Relaxed surfaces of Cs2NaTaSe4 (Fddd)

Miller indices refer to the conventional cell with roughly a = 6.9 Å, b = 14.9 Å, c = 25.3 Å. A slab's termination, or an adsorbate's site, needn't be the most stable one. Unless it was free, the lattice is the bulk crystal's, which may come from another functional.

A (011) slab (8 Cs, 4 Na, 16 Se and 4 Ta atoms), relaxed in r2SCAN+rVV10 with the first 8 atoms held:
32
Lattice="6.7843 0 0 0 14.2989 0 0 0 26.9967" pbc="T T F"
Se 4.568 1.39 12.325
Se 5.609 8.539 12.325
Cs 4.24 5.162 12.641
Cs 5.936 12.311 12.641
Cs 0.848 2.168 14.355
Cs 2.544 9.318 14.355
Se 1.176 5.941 14.672
Se 2.217 13.09 14.672
Cs 6.173 5.953 8.542
Cs 4.003 13.103 8.542
Se 4.684 2.599 8.563
Se 5.492 9.748 8.563
Se 0.551 0.038 9.913
Se 2.841 7.187 9.913
Na 2.58 2.015 10.346
Na 0.813 9.165 10.346
Ta 5.993 1.954 10.463
Ta 4.184 9.104 10.463
Se 0.583 3.822 11.113
Se 2.809 10.971 11.113
Se 3.975 3.508 15.884
Se 6.201 10.658 15.884
Ta 2.6 5.376 16.533
Ta 0.792 12.525 16.533
Na 5.972 5.315 16.65
Na 4.205 12.464 16.65
Se 6.233 0.143 17.084
Se 3.943 7.292 17.084
Se 1.292 4.732 18.434
Se 2.1 11.881 18.434
Cs 2.781 1.377 18.455
Cs 0.611 8.526 18.455

A (001) slab (4 Cs, 2 Na, 8 Se and 2 Ta atoms), relaxed in r2SCAN+rVV10:
16
Lattice="6.7843 0 0 3.3921 7.1041 0 0 0 26.0343" pbc="T T F"
Cs 4.24 5.328 8.234
Se 4.528 0.391 8.532
Se 7.344 3.161 8.532
Ta 5.936 1.776 9.891
Na 2.544 1.776 10.022
Se 0.488 0.338 11.291
Se 4.6 3.214 11.291
Cs 7.632 5.328 11.656
Cs 5.936 1.776 14.378
Se 2.184 3.89 14.743
Se 6.296 6.766 14.743
Na 4.24 5.328 16.012
Ta 7.632 5.328 16.143
Se 6.224 3.943 17.502
Se 9.04 6.713 17.502
Cs 2.544 1.776 17.8

A (012) slab (12 Cs, 6 Na, 24 Se and 6 Ta atoms), relaxed in r2SCAN+rVV10 with the first 22 atoms held:
48
Lattice="6.7843 0 0 3.3921 18.8644 0 0 0 32.005" pbc="T T F"
Se 2.872 15.057 12.623
Se 4.568 10.131 12.863
Cs 2.544 1.975 13.535
Cs 4.24 6.462 13.797
Se 5.609 17.17 14.469
Se 7.305 12.244 14.709
Na 2.544 10.272 14.834
Ta 5.936 10.272 14.834
Se 7.305 8.3 14.959
Se 5.609 3.374 15.2
Cs 4.24 14.082 15.872
Cs 9.328 18.57 16.133
Se 4.568 10.413 16.805
Se 2.872 5.487 17.046
Na 0.848 3.515 17.171
Ta 4.24 3.515 17.171
Se 2.872 1.543 17.296
Se 7.96 15.482 17.536
Cs 5.936 7.325 18.208
Cs 7.632 11.813 18.47
Se 5.609 3.657 19.142
Se 3.913 17.595 19.382
Se 1.234 4.855 8.208
Cs 0.589 1.301 9.295
Na 5.885 4.839 10.01
Ta 2.547 4.888 10.181
Se 3.923 6.873 10.215
Se 3.86 2.87 10.297
Se 5.515 17.03 10.522
Cs 7.4 8.376 11.121
Cs 6.028 13.46 11.647
Se 1.088 4.949 12.113
Na 7.611 17.063 12.405
Se 6.211 0.174 12.505
Ta 4.195 17.068 12.518
Se 3.966 13.614 19.5
Ta 9.373 15.584 19.487
Na 5.958 15.589 19.6
Se 2.304 8.838 19.892
Cs 4.148 0.328 20.358
Cs 2.777 5.411 20.884
Se 8.054 15.622 21.483
Se 6.317 10.918 21.708
Se 6.254 6.915 21.79
Ta 7.63 8.899 21.824
Na 4.291 8.949 21.994
Cs 2.803 12.487 22.71
Se 2.159 8.932 23.797

A (021) slab (16 Cs, 8 Na, 32 Se and 8 Ta atoms), relaxed in r2SCAN+rVV10 with the first 32 atoms held:
64
Lattice="6.7843 0 0 3.3921 25.8153 0 0 0 31.7957" pbc="T T F"
Se 3.913 9.205 12.595
Cs 2.544 3.175 12.862
Na 4.24 14.424 13.337
Ta 7.632 14.424 13.337
Se 7.96 22.318 13.312
Se 1.176 6.53 13.361
Cs 9.328 25.673 13.811
Se 3.913 19.643 14.078
Se 6.264 16.148 14.302
Cs 7.632 10.117 14.569
Se 5.609 3.446 15.02
Na 5.936 21.366 15.044
Ta 9.328 21.366 15.044
Se 2.217 13.472 15.068
Cs 4.24 6.801 15.519
Se 2.872 0.77 15.786
Se 3.913 23.09 16.01
Cs 2.544 17.06 16.277
Se 4.568 10.388 16.727
Na 0.848 2.494 16.752
Ta 4.24 2.494 16.752
Se 7.96 20.415 16.776
Cs 5.936 13.743 17.226
Se 7.305 7.712 17.493
Se 2.872 4.218 17.717
Cs 7.632 24.002 17.984
Se 5.609 17.331 18.435
Se 5.609 1.542 18.483
Na 2.544 9.436 18.459
Ta 5.936 9.436 18.459
Cs 4.24 20.686 18.934
Se 2.872 14.655 19.201
Se 1.953 1.723 8.327
Cs 7.232 4.855 8.986
Se 9.726 24.555 9.313
Na 4.197 0.577 9.612
Se 1.149 8.543 9.947
Ta 0.796 0.624 10.093
Se 3.839 5.769 10.619
Cs 2.707 11.8 10.554
Se 6.096 2.234 11.109
Cs 4.586 22.406 11.448
Ta 2.521 7.507 11.611
Na 5.901 7.495 11.592
Se 2.215 15.425 11.639
Se 5.748 25.631 11.76
Cs 7.556 18.656 12.311
Se 6.291 12.686 12.369
Se 7.278 11.175 19.426
Cs 6.012 5.204 19.484
Se 4.428 24.044 20.036
Se 4.569 8.435 20.157
Ta 4.263 16.354 20.184
Na 7.668 16.366 20.204
Cs 2.199 1.454 20.348
Se 7.473 21.626 20.687
Cs 4.078 12.06 21.242
Se 2.946 18.091 21.176
Ta 5.989 23.237 21.702
Se 5.635 15.317 21.848
Na 9.371 23.283 22.184
Se 7.235 25.121 22.482
Cs 6.337 19.005 22.809
Se 4.831 22.137 23.469

A (013) slab (12 Cs, 6 Na, 24 Se and 6 Ta atoms), relaxed in r2SCAN+rVV10 with the first 20 atoms held:
48
Lattice="6.7843 0 0 0 24.6619 0 0 0 27.3463" pbc="T T F"
Se 4.568 5.81 11.765
Se 2.217 18.141 11.765
Se 1.176 0.695 12.007
Se 5.609 13.026 12.007
Se 0.52 8.235 13.176
Se 6.264 20.566 13.176
Cs 4.24 2.385 13.376
Cs 2.544 14.716 13.376
Na 2.544 6.323 13.673
Ta 5.936 6.323 13.673
Ta 0.848 18.654 13.673
Na 4.24 18.654 13.673
Cs 4.24 10.26 13.97
Cs 2.544 22.591 13.97
Se 0.52 4.41 14.17
Se 6.264 16.741 14.17
Se 1.176 11.95 15.339
Se 5.609 24.281 15.339
Se 4.568 6.835 15.582
Se 2.217 19.166 15.582
Se 5.46 12.126 8.202
Se 1.324 24.457 8.202
Se 4.003 2.186 9.755
Se 2.781 14.517 9.755
Cs 5.987 8.896 9.918
Cs 0.798 21.227 9.918
Na 5.975 0.163 9.969
Na 0.809 12.494 9.969
Ta 2.635 0.237 10.13
Ta 4.15 12.568 10.13
Cs 0.694 3.852 10.359
Cs 6.09 16.183 10.359
Se 2.824 10.616 10.651
Se 3.96 22.947 10.651
Se 2.824 2.029 16.696
Se 3.96 14.36 16.696
Cs 0.694 8.793 16.988
Cs 6.09 21.124 16.988
Ta 4.15 0.077 17.216
Ta 2.635 12.408 17.216
Na 0.809 0.151 17.377
Cs 5.987 3.749 17.428
Na 5.975 12.482 17.377
Cs 0.798 16.08 17.428
Se 4.003 10.459 17.591
Se 2.781 22.79 17.591
Se 5.46 0.519 19.144
Se 1.324 12.85 19.144
